Relaxed structures: I4/mmm Ba4Sb2O(001) on F-43m AlAs(110)

5 cells of Ba4Sb2O(001) on 6 of AlAs(110), with [120] along [001]; the film is strained by +2.4% and −3.5% in the plane and +0.5% along its normal. The learned potential PET-MAD placed the film on the substrate, for up to three pairs of terminations. DFT then relaxed up to 6 Å on each side of the interface, with the rest of the substrate held and the rest of the film rigid, and the same atoms of each slab alone.

The interface (54 Al, 54 As, 60 Ba, 15 O and 30 Sb atoms), relaxed in r2SCAN+rVV10:
213
Lattice="0 11.3344 0 -12.0219 0 0 0 0 57.6" pbc="T T F"
As -10.022 4.08 6.978
As -6.015 4.08 6.978
As -2.008 4.08 6.978
As -10.022 9.747 6.978
As -6.015 9.747 6.978
As -2.008 9.747 6.978
Al -8.018 5.238 7.657
Al -4.011 5.238 7.657
Al -0.003 5.238 7.657
Al -8.018 10.906 7.657
Al -4.011 10.906 7.657
Al -0.003 10.906 7.657
Al -10.018 2.849 9.1
Al -6.01 2.849 9.1
Al -2.003 2.849 9.1
Al -10.018 8.516 9.1
Al -6.01 8.516 9.1
Al -2.003 8.516 9.1
As -8.015 1.425 9.213
As -4.008 1.425 9.213
As -0.001 1.425 9.213
As -8.015 7.093 9.213
As -4.008 7.093 9.213
As -0.001 7.093 9.213
As -10.017 4.222 11.177
As -6.01 4.222 11.177
As -2.003 4.222 11.177
Al -12.02 5.653 11.216
Al -8.013 5.653 11.216
Al -4.006 5.653 11.216
As -10.017 9.889 11.177
As -6.01 9.889 11.177
As -2.003 9.889 11.177
Al -12.02 11.32 11.216
Al -8.013 11.32 11.216
Al -4.006 11.32 11.216
As -8.015 1.417 13.199
As -4.007 1.417 13.199
As 0 1.417 13.199
Al -10.018 2.834 13.199
Al -6.011 2.834 13.199
Al -2.004 2.834 13.199
As -8.015 7.084 13.199
As -4.007 7.084 13.199
As 0 7.084 13.199
Al -10.018 8.501 13.199
Al -6.011 8.501 13.199
Al -2.004 8.501 13.199
Al -8.015 0 15.203
Al -4.007 0 15.203
Al 0 0 15.203
As -10.018 4.25 15.203
As -6.011 4.25 15.203
As -2.004 4.25 15.203
Al -8.015 5.667 15.203
Al -4.007 5.667 15.203
Al 0 5.667 15.203
As -10.018 9.918 15.203
As -6.011 9.918 15.203
As -2.004 9.918 15.203
As -8.015 1.417 17.206
As -4.007 1.417 17.206
As 0 1.417 17.206
Al -10.018 2.834 17.206
Al -6.011 2.834 17.206
Al -2.004 2.834 17.206
As -8.015 7.084 17.206
As -4.007 7.084 17.206
As 0 7.084 17.206
Al -10.018 8.501 17.206
Al -6.011 8.501 17.206
Al -2.004 8.501 17.206
Al -8.012 0.005 19.197
As -6.023 4.23 19.232
As -2.017 4.224 19.219
As -10.013 4.274 19.192
Al -4.017 5.651 19.168
Al -0.018 5.664 19.187
As -10 9.893 19.215
As -6.02 9.911 19.2
As -2.001 9.918 19.215
Al -12.008 11.323 19.178
Al -4.013 0.002 19.261
Al -8.007 5.698 19.279
As -12.006 1.486 21.141
As -4.018 7.153 21.126
As -8.006 1.462 21.237
Al -2.088 2.769 21.222
Al -9.993 2.902 21.22
As -0.019 7.145 21.198
Al -6.074 8.488 21.207
Al -5.92 2.841 21.282
Al -9.973 8.498 21.259
Al -2.041 8.588 21.29
As -4.028 1.305 21.36
As -8.011 7.002 21.4
Al -0.013 5.152 22.527
Al -3.983 5.27 22.585
Al -8.08 10.828 22.645
Al -0.071 10.902 22.57
As -6.043 9.798 23.231
As -1.994 4.085 23.288
As -10 4.192 23.31
As -5.874 4.061 23.4
As -10.119 9.782 23.399
As -2.061 9.841 23.389
Al -7.861 5.485 23.497
Al -4.142 0 23.562
Ba -8.964 2.026 25.493
Ba -11.061 6.935 25.501
Ba -3.6 4.228 26.134
Sb -4.698 0.787 26.231
Ba -6.08 8.689 26.221
Sb -7.718 5.529 26.318
Ba -1.198 11.085 26.259
Sb -0.06 3.14 26.762
Sb -2.486 7.639 26.763
Sb -9.715 9.996 26.859
O -3.801 4.234 28.881
Ba -6.18 3.149 29.037
O -6.114 8.801 28.963
Ba -9.75 4.301 29.108
Ba -1.22 5.423 29.142
Ba -3.679 9.958 29.131
Ba -7.333 11.108 29.117
O -1.312 11.085 29.097
Ba -2.444 2.054 29.22
Ba -4.825 6.557 29.241
Ba -8.565 7.675 29.198
Ba -0.079 8.796 29.228
Ba -10.874 0.912 29.264
O -8.466 2.058 29.534
O -10.913 6.533 29.627
Sb -4.896 0.886 31.691
Sb -0.087 3.153 31.691
Sb -7.3 5.419 31.691
Sb -2.491 7.686 31.691
Sb -9.704 9.953 31.691
Ba -8.504 2.019 32.293
Ba -3.695 4.286 32.293
Ba -10.908 6.553 32.293
Ba -6.1 8.82 32.293
Ba -1.291 11.087 32.293
Ba -4.898 0.887 35.203
Ba -0.089 3.154 35.203
Ba -7.303 5.42 35.203
Ba -2.494 7.687 35.203
Ba -9.707 9.954 35.203
Sb -8.503 2.02 35.806
Sb -3.695 4.287 35.806
Sb -10.908 6.554 35.806
Sb -6.099 8.821 35.806
Sb -1.29 11.088 35.806
Ba -10.908 0.887 38.331
O -4.897 0.887 38.33
Ba -2.493 2.019 38.332
Ba -6.099 3.154 38.331
O -0.088 3.154 38.33
Ba -9.706 4.286 38.332
O -7.302 5.42 38.33
Ba -1.29 5.42 38.331
Ba -4.897 6.553 38.332
Ba -8.504 7.687 38.331
O -2.493 7.687 38.33
Ba -0.088 8.82 38.332
O -9.706 9.954 38.33
Ba -3.695 9.954 38.331
Ba -7.301 11.087 38.332
Sb -8.502 2.019 40.857
Sb -3.693 4.286 40.857
Sb -10.907 6.553 40.857
Sb -6.098 8.82 40.857
Sb -1.289 11.087 40.857
Ba -4.897 0.886 41.459
Ba -0.089 3.153 41.459
Ba -7.302 5.42 41.459
Ba -2.493 7.687 41.459
Ba -9.706 9.954 41.459
Ba -8.505 2.02 44.368
Ba -3.696 4.287 44.368
Ba -10.909 6.554 44.368
Ba -6.1 8.821 44.368
Ba -1.292 11.088 44.368
Sb -4.897 0.887 44.972
Sb -0.088 3.154 44.972
Sb -7.301 5.42 44.972
Sb -2.493 7.687 44.972
Sb -9.706 9.954 44.972
Ba -10.902 0.885 47.642
Ba -2.492 2.019 47.589
Ba -6.093 3.152 47.642
Ba -9.705 4.286 47.589
Ba -1.285 5.419 47.642
Ba -4.896 6.553 47.589
Ba -8.498 7.686 47.642
Ba -0.087 8.82 47.589
Ba -3.689 9.953 47.642
Ba -7.3 11.087 47.589
O -8.501 2.019 47.977
O -3.692 4.286 47.977
O -10.905 6.553 47.977
O -6.096 8.819 47.977
O -1.288 11.086 47.977
Sb -4.892 0.883 50.049
Sb -0.083 3.15 50.049
Sb -7.296 5.417 50.049
Sb -2.487 7.684 50.049
Sb -9.7 9.951 50.049
Ba -8.503 2.019 50.617
Ba -3.694 4.286 50.617
Ba -10.908 6.553 50.617
Ba -6.099 8.82 50.617
Ba -1.29 11.086 50.617

The strained slab of I4/mmm Ba4Sb2O(001) alone (60 Ba, 15 O and 30 Sb atoms), relaxed in r2SCAN+rVV10:
105
Lattice="0 11.3344 0 -12.0219 0 0 0 0 38.4" pbc="T T F"
Ba -8.512 2.032 6.927
Ba -3.704 4.299 6.927
Ba -10.917 6.566 6.927
Ba -6.108 8.833 6.927
Ba -1.299 11.1 6.927
Sb -4.904 0.898 7.463
Sb -0.096 3.165 7.463
Sb -7.309 5.432 7.463
Sb -2.5 7.699 7.463
Sb -9.713 9.966 7.463
O -8.511 2.033 9.553
O -3.703 4.299 9.553
O -10.916 6.566 9.553
O -6.107 8.833 9.553
O -1.298 11.1 9.553
Ba -10.916 0.898 9.877
Ba -2.501 2.033 9.93
Ba -6.107 3.165 9.877
Ba -9.714 4.299 9.93
Ba -1.298 5.432 9.877
Ba -4.905 6.566 9.93
Ba -8.512 7.699 9.877
Ba -0.097 8.833 9.93
Ba -3.703 9.966 9.877
Ba -7.31 11.1 9.93
Sb -4.905 0.9 12.559
Sb -0.097 3.167 12.559
Sb -7.31 5.434 12.559
Sb -2.501 7.701 12.559
Sb -9.714 9.967 12.559
Ba -8.514 2.034 13.16
Ba -3.705 4.301 13.16
Ba -10.918 6.567 13.16
Ba -6.109 8.834 13.16
Ba -1.3 11.101 13.16
Ba -4.908 0.901 16.07
Ba -0.099 3.168 16.07
Ba -7.312 5.435 16.07
Ba -2.503 7.701 16.07
Ba -9.716 9.968 16.07
Sb -8.513 2.034 16.674
Sb -3.704 4.301 16.674
Sb -10.917 6.568 16.674
Sb -6.109 8.835 16.674
Sb -1.3 11.102 16.674
Ba -10.918 0.901 19.198
O -4.907 0.901 19.197
Ba -2.502 2.033 19.199
Ba -6.109 3.168 19.198
O -0.098 3.168 19.197
Ba -9.715 4.3 19.199
O -7.311 5.435 19.197
Ba -1.3 5.435 19.198
Ba -4.907 6.567 19.199
Ba -8.513 7.702 19.198
O -2.502 7.701 19.197
Ba -0.098 8.834 19.199
O -9.716 9.968 19.197
Ba -3.704 9.968 19.198
Ba -7.311 11.101 19.199
Sb -8.512 2.033 21.724
Sb -3.703 4.3 21.724
Sb -10.916 6.567 21.724
Sb -6.107 8.834 21.724
Sb -1.299 11.101 21.724
Ba -4.907 0.9 22.326
Ba -0.098 3.167 22.326
Ba -7.311 5.434 22.326
Ba -2.503 7.701 22.326
Ba -9.716 9.968 22.326
Ba -8.514 2.034 25.236
Ba -3.705 4.301 25.236
Ba -10.919 6.568 25.236
Ba -6.11 8.835 25.236
Ba -1.301 11.102 25.236
Sb -4.907 0.901 25.839
Sb -0.098 3.168 25.839
Sb -7.311 5.435 25.839
Sb -2.502 7.701 25.839
Sb -9.715 9.968 25.839
Ba -10.912 0.899 28.51
Ba -2.501 2.034 28.456
Ba -6.103 3.166 28.51
Ba -9.714 4.3 28.456
Ba -1.294 5.433 28.51
Ba -4.906 6.567 28.456
Ba -8.507 7.7 28.51
Ba -0.097 8.834 28.456
Ba -3.699 9.967 28.51
Ba -7.31 11.101 28.456
O -8.51 2.033 28.845
O -3.702 4.3 28.845
O -10.915 6.567 28.845
O -6.106 8.834 28.845
O -1.297 11.101 28.845
Sb -4.901 0.897 30.916
Sb -0.093 3.164 30.916
Sb -7.306 5.431 30.916
Sb -2.497 7.698 30.916
Sb -9.71 9.965 30.916
Ba -8.513 2.033 31.484
Ba -3.704 4.3 31.484
Ba -10.917 6.567 31.484
Ba -6.108 8.834 31.484
Ba -1.3 11.101 31.484
